Relaxed structures: I4/m Hf5Te4(100) on Cmcm LaRh(001)

4 cells of Hf5Te4(100) on 7 of LaRh(001), with [01-1] along [010]; the film is strained by +2.8% and −3.4% in the plane and +0.6% along its normal. The learned potential PET-MAD placed the film on the substrate, for up to three pairs of terminations. DFT then relaxed up to 6 Å on each side of the interface, with the rest of the substrate held and the rest of the film rigid, and the same atoms of each slab alone.

The interface (60 Hf, 42 La, 42 Rh and 48 Te atoms), relaxed in r2SCAN+rVV10:
192
Lattice="0 11.513 0 -13.8808 5.7565 0 0 0 40.96" pbc="T T F"
La -13.856 6.998 6.596
La -9.89 6.998 6.596
La -5.924 6.998 6.596
La -1.958 6.998 6.596
La -11.873 12.754 6.596
La -7.907 12.754 6.596
La -3.941 12.754 6.596
Rh -7.931 4.871 6.788
Rh -3.966 4.871 6.788
Rh 0.001 4.871 6.788
Rh -9.914 10.627 6.788
Rh -5.948 10.627 6.788
Rh -1.983 10.627 6.788
Rh -11.897 16.384 6.788
La -5.934 4.078 8.601
La -1.968 4.078 8.601
La -11.883 9.834 8.601
La -7.917 9.834 8.601
La -3.951 9.834 8.601
La -13.866 15.591 8.601
La -9.9 15.591 8.601
Rh -1.937 1.074 8.669
Rh -11.852 6.83 8.669
Rh -7.886 6.83 8.669
Rh -3.92 6.83 8.669
Rh -13.835 12.587 8.669
Rh -9.869 12.587 8.669
Rh -5.903 12.587 8.669
La -13.853 7.281 10.646
La -9.888 7.281 10.646
La -5.922 7.281 10.646
La -1.956 7.281 10.646
La -11.87 13.037 10.646
La -7.905 13.037 10.646
La -3.939 13.037 10.646
Rh -7.894 4.675 10.684
Rh -3.928 4.675 10.684
Rh -13.843 10.431 10.684
Rh -9.877 10.431 10.684
Rh -5.911 10.431 10.684
Rh -1.945 10.431 10.684
Rh -11.86 16.188 10.684
La -3.976 9.806 12.533
La -11.889 9.923 12.5
La -6.016 4.314 12.609
La -7.886 9.843 12.575
La -9.763 4.061 12.668
La -1.905 4.205 12.652
Rh -11.921 6.435 12.744
La -0.114 9.863 12.658
Rh -2.112 0.991 12.772
Rh -7.848 6.839 12.785
Rh -9.773 12.492 12.784
Rh -3.832 6.658 12.948
Rh -13.772 12.508 12.856
Rh -5.777 12.74 12.91
La -10.32 7.284 14.505
Rh -5.901 10.376 14.527
La -0.207 1.698 14.698
Rh -10.18 10.204 14.765
La -7.519 13.025 14.831
Rh -13.079 10.247 14.887
La -1.542 7.192 14.976
La -11.527 12.673 14.967
La -5.369 7.369 15.16
La -3.566 11.734 15.32
La -4.02 3.77 15.374
Rh -7.934 6.073 15.376
Rh -0.988 10.484 15.539
La -12.07 16.102 15.584
Rh -1.633 4.18 15.851
La -8.135 9.294 15.973
Rh -9.336 15.286 16.438
Rh -6.748 3.997 16.519
Rh -1.728 1.426 17.228
Rh -3.165 6.216 17.293
Rh -12.491 6.605 17.253
Rh -4.728 2.206 17.389
Rh -0.071 5.584 17.434
La -12.13 9.171 17.401
Te -2.942 9.135 17.523
Te -6.103 11.161 17.602
Te -13.166 13.913 17.582
Te -9.741 11.757 17.7
Rh -7.097 7.73 17.855
La -9.336 6.13 17.97
Hf -0.58 10.695 18.315
Hf -7.451 13.653 18.339
La -5.615 5.292 18.553
Hf -10.551 14.535 18.58
La -2.139 3.821 18.727
Hf -3.539 11.778 18.77
Hf -1.47 7.18 19.184
Hf -5.166 8.736 19.313
Hf -8.193 9.897 19.302
Hf -12.153 11.795 19.344
Te -11.934 5.385 19.877
Te -4.962 2.515 20.167
Te -8.383 4.059 20.283
Te -1.332 1.138 20.367
Hf -2.509 9.757 20.676
Hf -6.025 11.235 20.704
Hf -9.432 12.658 20.659
Hf -13.046 14.188 20.684
Te -10.632 9.786 21.029
Te -3.682 6.903 21.137
Te -0.253 5.522 21.319
Te -7.118 8.322 21.374
Hf -0.011 10.919 22.147
Hf -10.558 15.284 22.133
Hf -3.57 12.387 22.159
Hf -7.026 13.823 22.168
Hf -8.318 10.617 22.703
Hf -11.701 12.011 22.718
Hf -1.382 7.762 22.756
Hf -4.735 9.131 22.759
Te -2.769 3.491 23.047
Te -9.716 6.37 23.037
Te -6.228 4.938 23.061
Te -13.157 7.824 23.067
Te -2.362 10.276 23.757
Te -5.832 11.715 23.757
Te -9.302 13.154 23.757
Te -12.773 14.593 23.757
Hf -0.336 4.61 24.04
Hf -3.806 6.049 24.04
Hf -7.276 7.488 24.04
Hf -10.746 8.928 24.04
Hf -1.549 1.387 24.667
Hf -5.019 2.826 24.667
Hf -8.489 4.265 24.667
Hf -11.96 5.704 24.667
Te -1.477 6.847 25.525
Te -4.947 8.286 25.525
Te -8.418 9.725 25.525
Te -11.888 11.164 25.525
Hf -2.562 4.002 26.078
Hf -6.032 5.441 26.078
Hf -9.502 6.88 26.078
Hf -12.972 8.319 26.078
Te -0.171 11.232 26.631
Te -3.641 12.671 26.631
Te -7.112 14.11 26.631
Te -10.582 15.549 26.631
Hf -0.1 5.178 27.487
Hf -3.57 6.617 27.487
Hf -7.041 8.056 27.487
Hf -10.511 9.496 27.487
Hf -1.316 1.957 28.116
Hf -4.786 3.396 28.116
Hf -8.256 4.835 28.116
Hf -11.726 6.274 28.116
Te -2.758 9.244 28.398
Te -6.228 10.683 28.398
Te -9.699 12.122 28.398
Te -13.169 13.561 28.398
Te -2.358 4.51 29.103
Te -5.829 5.949 29.103
Te -9.299 7.388 29.103
Te -12.769 8.828 29.103
Hf -0.306 10.392 29.415
Hf -3.776 11.831 29.415
Hf -7.246 13.27 29.415
Hf -10.717 14.709 29.415
Hf -1.584 7.126 30.033
Hf -5.054 8.565 30.033
Hf -8.524 10.004 30.033
Hf -11.995 11.443 30.033
Te -1.412 1.149 30.93
Te -4.882 2.588 30.93
Te -8.353 4.027 30.93
Te -11.823 5.466 30.93
Hf -2.568 9.767 31.383
Hf -6.038 11.206 31.383
Hf -9.508 12.645 31.383
Hf -12.979 14.084 31.383
Te -0.225 5.506 32.062
Te -3.695 6.945 32.062
Te -7.165 8.384 32.062
Te -10.635 9.823 32.062
Hf -0.148 10.743 32.698
Hf -3.619 12.182 32.698
Hf -7.089 13.621 32.698
Hf -10.559 15.06 32.698
Hf -1.282 7.917 33.283
Hf -4.753 9.356 33.283
Hf -8.223 10.796 33.283
Hf -11.693 12.235 33.283
Te -2.34 10.311 34.53
Te -5.81 11.75 34.53
Te -9.281 13.19 34.53
Te -12.751 14.629 34.53

The strained slab of I4/m Hf5Te4(100) alone (60 Hf and 48 Te atoms), relaxed in r2SCAN+rVV10:
108
Lattice="0 11.513 0 -13.8808 5.7565 0 0 0 30.24" pbc="T T F"
Te -2.78 9.2 6.704
Te -6.25 10.639 6.704
Te -9.72 12.078 6.704
Te -13.191 13.517 6.704
Hf -0.363 10.161 7.918
Hf -3.834 11.6 7.918
Hf -7.304 13.039 7.918
Hf -10.774 14.478 7.918
Hf -1.506 7.317 8.533
Hf -4.976 8.756 8.533
Hf -8.446 10.195 8.533
Hf -11.916 11.634 8.533
Te -1.423 1.062 9.141
Te -4.893 2.501 9.141
Te -8.363 3.941 9.141
Te -11.834 5.38 9.141
Hf -2.554 9.729 9.812
Hf -6.024 11.168 9.812
Hf -9.494 12.607 9.812
Hf -12.964 14.046 9.812
Te -0.236 5.396 10.286
Te -3.706 6.835 10.286
Te -7.176 8.275 10.286
Te -10.646 9.714 10.286
Hf -0.067 10.953 11.165
Hf -3.538 12.393 11.165
Hf -7.008 13.832 11.165
Hf -10.478 15.271 11.165
Hf -1.33 7.682 11.765
Hf -4.8 9.121 11.765
Hf -8.27 10.56 11.765
Hf -11.74 11.999 11.765
Te -2.762 3.485 12.093
Te -6.233 4.924 12.093
Te -9.703 6.363 12.093
Te -13.173 7.802 12.093
Te -2.359 10.271 12.799
Te -5.83 11.71 12.799
Te -9.3 13.149 12.799
Te -12.77 14.588 12.799
Hf -0.333 4.605 13.082
Hf -3.803 6.044 13.082
Hf -7.273 7.483 13.082
Hf -10.744 8.922 13.082
Hf -1.546 1.382 13.709
Hf -5.017 2.821 13.709
Hf -8.487 4.26 13.709
Hf -11.957 5.699 13.709
Te -1.475 6.842 14.567
Te -4.945 8.281 14.567
Te -8.415 9.72 14.567
Te -11.885 11.159 14.567
Hf -2.559 3.997 15.12
Hf -6.029 5.436 15.12
Hf -9.5 6.875 15.12
Hf -12.97 8.314 15.12
Te -0.169 11.227 15.673
Te -3.639 12.666 15.673
Te -7.109 14.105 15.673
Te -10.579 15.544 15.673
Hf -0.098 5.173 16.529
Hf -3.568 6.612 16.529
Hf -7.038 8.051 16.529
Hf -10.508 9.491 16.529
Hf -1.313 1.952 17.158
Hf -4.783 3.391 17.158
Hf -8.254 4.83 17.158
Hf -11.724 6.269 17.158
Te -2.756 9.239 17.44
Te -6.226 10.678 17.44
Te -9.696 12.117 17.44
Te -13.166 13.556 17.44
Te -2.356 4.505 18.145
Te -5.826 5.944 18.145
Te -9.296 7.383 18.145
Te -12.766 8.822 18.145
Hf -0.303 10.387 18.457
Hf -3.774 11.826 18.457
Hf -7.244 13.265 18.457
Hf -10.714 14.704 18.457
Hf -1.581 7.12 19.075
Hf -5.052 8.56 19.075
Hf -8.522 9.999 19.075
Hf -11.992 11.438 19.075
Te -1.41 1.144 19.972
Te -4.88 2.583 19.972
Te -8.35 4.022 19.972
Te -11.82 5.461 19.972
Hf -2.565 9.762 20.425
Hf -6.036 11.201 20.425
Hf -9.506 12.64 20.425
Hf -12.976 14.079 20.425
Te -0.222 5.501 21.104
Te -3.692 6.94 21.104
Te -7.162 8.379 21.104
Te -10.633 9.818 21.104
Hf -0.146 10.738 21.74
Hf -3.616 12.177 21.74
Hf -7.086 13.616 21.74
Hf -10.556 15.055 21.74
Hf -1.28 7.912 22.325
Hf -4.75 9.351 22.325
Hf -8.22 10.79 22.325
Hf -11.69 12.23 22.325
Te -2.338 10.306 23.572
Te -5.808 11.745 23.572
Te -9.278 13.184 23.572
Te -12.748 14.624 23.572
